Relaxed structures: Fm-3m Au(100) on P63/mmc YCuO2(11-20)

8 cells of Au(100) on 1 of YCuO2(11-20), with [011] along [1-100]; the film is strained by +4.8% and −2.4% in the plane and −2.2% along its normal. The learned potential PET-MAD placed the film on the substrate, for up to three pairs of terminations. DFT then relaxed up to 6 Å on each side of the interface, with the rest of the substrate held and the rest of the film rigid, and the same atoms of each slab alone.

The interface (48 Au, 22 Cu, 44 O and 22 Y atoms), relaxed in r2SCAN+rVV10:
136
Lattice="6.0948 0 0 0 11.3472 0 0 0 43.2" pbc="T T F"
O 4.213 1.042 6.681
O 4.219 4.618 6.69
Y 6.092 5.678 6.746
O 1.883 6.714 6.682
O 1.874 10.29 6.693
Y 6.092 11.343 6.749
Cu 4.247 2.83 6.786
Cu 1.859 8.502 6.79
Y 3.046 0 8.249
Y 3.046 5.668 8.249
O 0.992 1.038 8.347
O 0.99 4.637 8.347
O 5.099 6.71 8.348
Cu 0.941 2.838 8.387
Cu 5.145 8.509 8.392
O 5.1 10.308 8.352
Y 0 0.001 10.141
O 4.061 1.022 10.095
Cu 4.072 2.836 10.08
O 4.062 4.65 10.098
Y 6.094 5.674 10.14
O 2.033 6.694 10.095
Cu 2.027 8.509 10.079
O 2.033 10.323 10.097
Y 3.047 0 11.858
O 1.016 1.024 11.858
Cu 1.016 2.837 11.858
O 1.016 4.649 11.858
Y 3.047 5.674 11.858
O 5.079 6.698 11.858
Cu 5.079 8.51 11.858
O 5.079 10.323 11.858
Y 0 0 13.618
O 4.063 1.024 13.618
Cu 4.063 2.837 13.618
O 4.063 4.649 13.618
Y 0 5.674 13.618
O 2.032 6.698 13.618
Cu 2.032 8.51 13.618
O 2.032 10.323 13.618
Y 3.047 0 15.377
O 1.016 1.024 15.377
Cu 1.016 2.837 15.377
O 1.016 4.649 15.377
Y 3.047 5.674 15.377
O 5.079 6.698 15.377
Cu 5.079 8.51 15.377
O 5.079 10.323 15.377
Y 0 0 17.136
O 4.063 1.024 17.136
Cu 4.063 2.837 17.136
O 4.063 4.649 17.136
Y 0 5.674 17.136
O 2.032 6.698 17.136
Cu 2.032 8.51 17.136
O 2.032 10.323 17.136
Y 3.047 0 18.896
O 1.016 1.024 18.896
Cu 1.016 2.837 18.896
O 1.016 4.649 18.896
Y 3.047 5.674 18.896
O 5.079 6.698 18.896
Cu 5.079 8.51 18.896
O 5.079 10.323 18.896
Y 6.093 0.001 20.638
O 4.063 1.026 20.648
Cu 4.071 2.835 20.648
O 4.068 4.644 20.647
Y 0.001 5.675 20.638
O 2.032 6.7 20.648
Cu 2.024 8.509 20.648
O 2.027 10.318 20.647
O 1.003 1.047 22.409
Cu 0.986 2.846 22.412
O 0.998 4.645 22.425
O 5.093 6.721 22.41
Cu 5.111 8.52 22.413
O 5.098 10.319 22.425
Y 3.051 5.67 22.453
Y 3.044 11.343 22.453
O 4.172 1.077 23.99
O 4.194 4.627 24.022
O 1.921 6.75 23.991
O 1.899 10.301 24.022
Y 6.09 0.034 24.087
Cu 4.151 2.849 24.134
Y 0.005 5.705 24.087
Cu 1.942 8.523 24.131
Au 1.485 1.524 26.478
Au 4.512 1.462 26.483
Au 1.482 4.275 26.492
Au 4.494 4.339 26.48
Au 1.59 7.135 26.481
Au 4.615 7.197 26.478
Au 4.618 9.949 26.492
Au 1.609 10.014 26.478
Au 0.009 0.062 28.442
Au 6.092 5.736 28.442
Au 3.051 0.064 28.483
Au 3.038 2.898 28.507
Au 6.03 2.899 28.471
Au 3.049 5.737 28.483
Au 0.072 8.573 28.469
Au 3.061 8.572 28.507
Au 1.508 1.489 30.47
Au 4.575 1.463 30.472
Au 1.507 4.309 30.469
Au 4.573 4.333 30.473
Au 1.525 7.137 30.472
Au 4.592 7.162 30.469
Au 1.527 10.007 30.473
Au 4.593 9.982 30.468
Au 0.002 0.061 32.454
Au 3.05 0.061 32.454
Au 0.002 2.898 32.454
Au 3.05 2.898 32.454
Au 0.002 5.735 32.454
Au 3.05 5.735 32.454
Au 0.002 8.571 32.454
Au 3.05 8.571 32.454
Au 1.523 1.473 34.481
Au 4.571 1.473 34.481
Au 1.523 4.31 34.481
Au 4.571 4.31 34.481
Au 1.523 7.147 34.481
Au 4.571 7.147 34.481
Au 1.523 9.983 34.481
Au 4.571 9.983 34.481
Au 0 0.056 36.472
Au 3.047 0.056 36.472
Au 0 2.893 36.472
Au 3.047 2.893 36.472
Au 0 5.73 36.472
Au 3.047 5.73 36.472
Au 0 8.567 36.472
Au 3.047 8.567 36.472

The slab of P63/mmc YCuO2(11-20) alone (22 Cu, 44 O and 22 Y atoms), relaxed in r2SCAN+rVV10:
88
Lattice="6.0948 0 0 0 11.3472 0 0 0 30.72" pbc="T T F"
O 4.213 1.042 6.665
O 4.219 4.618 6.675
Y 6.092 5.678 6.731
O 1.883 6.714 6.667
O 1.874 10.29 6.678
Y 6.092 11.343 6.734
Cu 4.247 2.83 6.771
Cu 1.859 8.502 6.774
Y 3.046 0 8.234
Y 3.046 5.668 8.234
O 0.992 1.038 8.332
O 0.99 4.637 8.332
O 5.099 6.71 8.333
O 5.1 10.308 8.337
Cu 0.941 2.838 8.372
Cu 5.145 8.509 8.377
Y 0 0.001 10.126
O 4.061 1.022 10.08
Cu 4.072 2.836 10.065
O 4.062 4.65 10.083
Y 6.094 5.674 10.125
O 2.033 6.694 10.08
Cu 2.027 8.509 10.064
O 2.033 10.323 10.082
Y 3.047 0 11.843
O 1.016 1.024 11.843
Cu 1.016 2.837 11.843
O 1.016 4.649 11.843
Y 3.047 5.674 11.843
O 5.079 6.698 11.843
Cu 5.079 8.51 11.843
O 5.079 10.323 11.843
Y 0 0 13.602
O 4.063 1.024 13.602
Cu 4.063 2.837 13.602
O 4.063 4.649 13.602
Y 0 5.674 13.602
O 2.032 6.698 13.602
Cu 2.032 8.51 13.602
O 2.032 10.323 13.602
Y 3.047 0 15.362
O 1.016 1.024 15.362
Cu 1.016 2.837 15.362
O 1.016 4.649 15.362
Y 3.047 5.674 15.362
O 5.079 6.698 15.362
Cu 5.079 8.51 15.362
O 5.079 10.323 15.362
Y 0 0 17.121
O 4.063 1.024 17.121
Cu 4.063 2.837 17.121
O 4.063 4.649 17.121
Y 0 5.674 17.121
O 2.032 6.698 17.121
Cu 2.032 8.51 17.121
O 2.032 10.323 17.121
Y 3.047 0 18.881
O 1.016 1.024 18.881
Cu 1.016 2.837 18.881
O 1.016 4.649 18.881
Y 3.047 5.674 18.881
O 5.079 6.698 18.881
Cu 5.079 8.51 18.881
O 5.079 10.323 18.881
Y 0 -0.001 20.599
O 4.064 1.025 20.641
O 4.064 4.65 20.643
Y 0 5.674 20.599
O 2.032 6.698 20.643
O 2.032 10.325 20.645
Cu 4.08 2.838 20.662
Cu 2.02 8.511 20.665
O 0.993 1.039 22.391
Cu 0.923 2.838 22.362
O 0.995 4.637 22.391
O 5.099 6.713 22.388
Cu 5.156 8.512 22.355
O 5.097 10.31 22.388
Y 3.047 0.008 22.49
Y 3.048 5.673 22.49
O 4.223 1.051 24.047
Cu 4.257 2.838 23.98
O 4.223 4.625 24.045
Y 0.001 5.679 23.988
O 1.879 6.725 24.045
Cu 1.849 8.512 23.979
O 1.879 10.299 24.044
Y -0.001 11.342 23.987

The strained slab of Fm-3m Au(100) alone (48 Au atoms), relaxed in r2SCAN+rVV10:
48
Lattice="6.0948 0 0 0 11.3472 0 0 0 24" pbc="T T F"
Au 1.527 1.48 7.036
Au 4.571 1.48 7.036
Au 1.53 4.317 7.036
Au 4.568 4.317 7.036
Au 1.532 7.154 7.036
Au 4.571 7.154 7.036
Au 1.526 9.991 7.036
Au 4.577 9.991 7.036
Au 0.001 0.062 9.007
Au 3.049 0.061 9.006
Au 0.001 2.899 9.004
Au 3.048 2.897 9.009
Au 0.003 5.735 9.002
Au 3.049 5.735 9.01
Au 0.003 8.57 9.006
Au 3.051 8.573 9.008
Au 1.523 1.48 11.013
Au 4.571 1.48 11.013
Au 1.522 4.317 11.013
Au 4.572 4.317 11.012
Au 1.524 7.154 11.013
Au 4.573 7.153 11.013
Au 1.524 9.991 11.013
Au 4.572 9.99 11.013
Au 3.046 0.061 13.007
Au 6.093 0.061 13.007
Au 3.046 2.898 13.007
Au 6.093 2.898 13.007
Au 3.046 5.735 13.007
Au 6.093 5.735 13.007
Au 3.046 8.572 13.007
Au 6.093 8.572 13.007
Au 1.52 1.473 15.033
Au 4.567 1.473 15.033
Au 1.52 4.31 15.033
Au 4.567 4.31 15.033
Au 1.52 7.147 15.033
Au 4.567 7.147 15.033
Au 1.52 9.984 15.033
Au 4.567 9.984 15.033
Au 3.044 0.057 17.024
Au 6.091 0.057 17.024
Au 3.044 2.893 17.024
Au 6.091 2.893 17.024
Au 3.044 5.73 17.024
Au 6.091 5.73 17.024
Au 3.044 8.567 17.024
Au 6.091 8.567 17.024
